Relaxed structures: Im-3m Li(110) on Fm-3m MgO(100)

10 cells of Li(110) on 10 of MgO(100), with [1-13] along [011]; the film is strained by +3.0% and −0.4% in the plane and −1.7% along its normal. The learned potential PET-MAD placed the film on the substrate, for up to three pairs of terminations. DFT then relaxed up to 6 Å on each side of the interface, with the rest of the substrate held and the rest of the film rigid, and the same atoms of each slab alone.

The interface (Li50Mg90O90), relaxed in r2SCAN+rVV10:
230
Lattice="-5.9181 0 0 -2.9591 -14.7953 0 0 0 43.2" pbc="T T F"
O -7.4 -13.316 7.573
O -4.441 -13.316 7.573
Mg -5.921 -11.836 7.589
Mg -2.962 -11.836 7.589
O -7.4 -10.357 7.573
O -4.441 -10.357 7.573
Mg -5.921 -8.877 7.589
Mg -2.962 -8.877 7.589
O -4.441 -7.398 7.573
O -1.482 -7.398 7.573
Mg -5.921 -5.918 7.589
Mg -2.962 -5.918 7.589
O -4.441 -4.439 7.573
O -1.482 -4.439 7.573
Mg -5.921 -2.959 7.589
Mg -2.962 -2.959 7.589
O -4.441 -1.48 7.573
O -1.482 -1.48 7.573
Mg -2.962 0 7.589
Mg -0.003 0 7.589
Mg -7.4 -13.316 9.677
Mg -4.441 -13.316 9.677
O -5.921 -11.837 9.696
O -2.962 -11.837 9.696
Mg -7.4 -10.357 9.677
Mg -4.441 -10.357 9.677
O -5.921 -8.878 9.696
O -2.962 -8.878 9.696
Mg -4.441 -7.398 9.677
Mg -1.482 -7.398 9.677
O -5.921 -5.919 9.696
O -2.962 -5.919 9.696
Mg -4.441 -4.439 9.677
Mg -1.482 -4.439 9.677
O -5.921 -2.96 9.696
O -2.962 -2.96 9.696
Mg -4.441 -1.48 9.677
Mg -1.482 -1.48 9.677
O -2.962 -0.001 9.696
O -0.003 -0.001 9.696
O -7.4 -13.316 11.789
O -4.44 -13.316 11.789
Mg -5.92 -11.837 11.772
Mg -2.961 -11.837 11.772
O -7.399 -10.357 11.789
O -4.44 -10.357 11.789
Mg -5.92 -8.878 11.772
Mg -2.961 -8.878 11.772
O -4.44 -7.398 11.789
O -1.481 -7.398 11.789
Mg -5.92 -5.918 11.772
Mg -2.961 -5.918 11.772
O -4.44 -4.439 11.789
O -1.481 -4.439 11.789
Mg -5.92 -2.959 11.772
Mg -2.961 -2.959 11.772
O -4.44 -1.48 11.789
O -1.481 -1.48 11.789
Mg -2.961 0 11.772
Mg -0.002 0 11.772
Mg -7.398 -13.316 13.872
Mg -4.439 -13.316 13.872
O -5.918 -11.836 13.872
O -2.959 -11.836 13.872
Mg -7.398 -10.357 13.872
Mg -4.439 -10.357 13.872
O -5.918 -8.877 13.872
O -2.959 -8.877 13.872
Mg -4.439 -7.398 13.872
Mg -1.48 -7.398 13.872
O -5.918 -5.918 13.872
O -2.959 -5.918 13.872
Mg -4.439 -4.439 13.872
Mg -1.48 -4.439 13.872
O -5.918 -2.959 13.872
O -2.959 -2.959 13.872
Mg -4.439 -1.479 13.872
Mg -1.479 -1.479 13.872
O -2.959 0 13.872
O 0 0 13.872
O -7.398 -13.316 15.964
O -4.439 -13.316 15.964
Mg -5.918 -11.836 15.964
Mg -2.959 -11.836 15.964
O -7.398 -10.357 15.964
O -4.439 -10.357 15.964
Mg -5.918 -8.877 15.964
Mg -2.959 -8.877 15.964
O -4.439 -7.398 15.964
O -1.48 -7.398 15.964
Mg -5.918 -5.918 15.964
Mg -2.959 -5.918 15.964
O -4.439 -4.439 15.964
O -1.48 -4.439 15.964
Mg -5.918 -2.959 15.964
Mg -2.959 -2.959 15.964
O -4.439 -1.479 15.964
O -1.479 -1.479 15.964
Mg -2.959 0 15.964
Mg 0 0 15.964
Mg -7.398 -13.316 18.056
Mg -4.439 -13.316 18.056
O -5.918 -11.836 18.056
O -2.959 -11.836 18.056
Mg -7.398 -10.357 18.056
Mg -4.439 -10.357 18.056
O -5.918 -8.877 18.056
O -2.959 -8.877 18.056
Mg -4.439 -7.398 18.056
Mg -1.48 -7.398 18.056
O -5.918 -5.918 18.056
O -2.959 -5.918 18.056
Mg -4.439 -4.439 18.056
Mg -1.48 -4.439 18.056
O -5.918 -2.959 18.056
O -2.959 -2.959 18.056
Mg -4.439 -1.479 18.056
Mg -1.479 -1.479 18.056
O -2.959 0 18.056
O 0 0 18.056
O -7.398 -13.316 20.156
O -4.439 -13.316 20.156
Mg -5.92 -11.836 20.152
Mg -2.961 -11.836 20.152
O -7.4 -10.356 20.156
O -4.441 -10.356 20.156
Mg -5.92 -8.877 20.152
Mg -2.961 -8.877 20.152
O -4.439 -7.398 20.157
O -1.48 -7.397 20.157
Mg -5.917 -5.918 20.152
Mg -2.959 -5.918 20.152
O -4.437 -4.439 20.157
O -1.478 -4.439 20.157
Mg -5.916 -2.959 20.152
Mg -2.957 -2.959 20.152
O -4.437 -1.48 20.156
O -1.478 -1.48 20.156
Mg -5.917 0 20.152
Mg -2.958 0 20.152
Mg -7.4 -13.316 22.251
Mg -4.439 -13.316 22.25
O -5.923 -11.835 22.253
O -2.963 -11.835 22.255
Mg -7.404 -10.356 22.252
Mg -4.443 -10.356 22.251
O -5.923 -8.876 22.256
O -2.964 -8.876 22.257
Mg -4.44 -7.397 22.252
Mg -1.481 -7.398 22.253
O -5.917 -5.918 22.257
O -2.957 -5.919 22.256
Mg -4.434 -4.439 22.252
Mg -1.475 -4.439 22.252
O -5.912 -2.96 22.256
O -2.954 -2.96 22.254
Mg -4.435 -1.48 22.251
Mg -1.474 -1.48 22.252
O -5.917 0 22.256
O -2.957 0 22.253
Mg -5.928 -11.834 24.341
Mg -5.928 -8.875 24.348
Mg -2.946 -2.961 24.345
Mg -2.955 -0.001 24.342
O -7.399 -13.313 24.358
O -4.445 -13.316 24.356
Mg -2.969 -11.835 24.353
O -7.409 -10.355 24.364
O -4.453 -10.356 24.36
Mg -2.969 -8.877 24.354
O -4.443 -7.398 24.365
O -1.483 -7.397 24.366
Mg -5.914 -5.917 24.352
Mg -2.956 -5.919 24.35
O -4.428 -4.439 24.364
O -1.47 -4.44 24.365
Mg -5.906 -2.959 24.353
O -4.426 -1.481 24.357
O -1.47 -1.481 24.361
Mg -5.913 0 24.356
Li -7.399 -13.302 26.345
Li -4.465 -13.324 26.336
Li -4.381 -1.476 26.34
Li -7.444 -10.35 26.366
Li -4.5 -10.357 26.352
Li -4.452 -7.398 26.369
Li -1.49 -7.396 26.369
Li -4.397 -4.436 26.364
Li -1.446 -4.444 26.366
Li -1.44 -1.489 26.361
Li -8.679 -14.739 28.408
Li -3.356 -11.905 28.472
Li -3.129 -9.004 28.513
Li -5.844 -5.773 28.54
Li -5.614 -2.84 28.496
Li -2.772 -0.032 28.51
Li -6.288 -11.781 28.557
Li -6.058 -8.755 28.559
Li -2.918 -6.061 28.551
Li -2.683 -3.074 28.559
Li -5.766 -13.349 31.081
Li -2.511 -11.869 31.081
Li -5.174 -10.39 31.081
Li -1.919 -8.91 31.081
Li -4.582 -7.431 31.081
Li -1.327 -5.951 31.081
Li -3.99 -4.471 31.081
Li -0.735 -2.992 31.081
Li -3.398 -1.512 31.081
Li -0.143 -0.033 31.081
Li -7.389 -14.097 33.466
Li -4.134 -12.617 33.466
Li -6.797 -11.138 33.466
Li -3.542 -9.658 33.466
Li -6.205 -8.179 33.466
Li -2.95 -6.699 33.466
Li -5.614 -5.22 33.466
Li -2.359 -3.74 33.466
Li -5.022 -2.26 33.466
Li -1.767 -0.781 33.466
Li -5.766 -13.351 35.8
Li -2.511 -11.871 35.8
Li -5.174 -10.391 35.8
Li -1.919 -8.912 35.8
Li -4.582 -7.433 35.8
Li -1.327 -5.953 35.8
Li -3.99 -4.473 35.8
Li -0.735 -2.994 35.8
Li -3.398 -1.514 35.8
Li -0.144 -0.035 35.8

The strained slab of Im-3m Li(110) alone (Li50), relaxed in r2SCAN+rVV10:
50
Lattice="-5.9181 0 0 -2.9591 -14.7953 0 0 0 23.04" pbc="T T F"
Li -5.754 -13.347 6.805
Li -2.499 -11.868 6.805
Li -5.162 -10.388 6.805
Li -1.907 -8.909 6.805
Li -4.571 -7.429 6.805
Li -1.316 -5.949 6.805
Li -3.979 -4.47 6.805
Li -0.724 -2.99 6.805
Li -3.387 -1.511 6.805
Li -0.132 -0.031 6.805
Li -7.378 -14.091 9.137
Li -4.123 -12.612 9.137
Li -6.786 -11.132 9.137
Li -3.531 -9.653 9.137
Li -6.194 -8.173 9.137
Li -2.939 -6.694 9.137
Li -5.603 -5.214 9.137
Li -2.348 -3.735 9.137
Li -5.011 -2.255 9.137
Li -1.756 -0.776 9.137
Li -5.753 -13.347 11.517
Li -2.499 -11.867 11.517
Li -5.162 -10.387 11.517
Li -1.907 -8.908 11.517
Li -4.57 -7.428 11.517
Li -1.315 -5.949 11.517
Li -3.978 -4.469 11.517
Li -0.723 -2.99 11.517
Li -3.386 -1.51 11.517
Li -0.131 -0.031 11.517
Li -7.377 -14.095 13.902
Li -4.122 -12.615 13.902
Li -6.785 -11.136 13.902
Li -3.53 -9.656 13.902
Li -6.193 -8.176 13.902
Li -2.938 -6.697 13.902
Li -5.601 -5.217 13.902
Li -2.346 -3.738 13.902
Li -5.01 -2.258 13.902
Li -1.755 -0.779 13.902
Li -5.754 -13.348 16.235
Li -2.499 -11.869 16.235
Li -5.162 -10.389 16.235
Li -1.907 -8.91 16.235
Li -4.57 -7.43 16.235
Li -1.315 -5.951 16.235
Li -3.978 -4.471 16.235
Li -0.723 -2.992 16.235
Li -3.386 -1.512 16.235
Li -0.131 -0.033 16.235
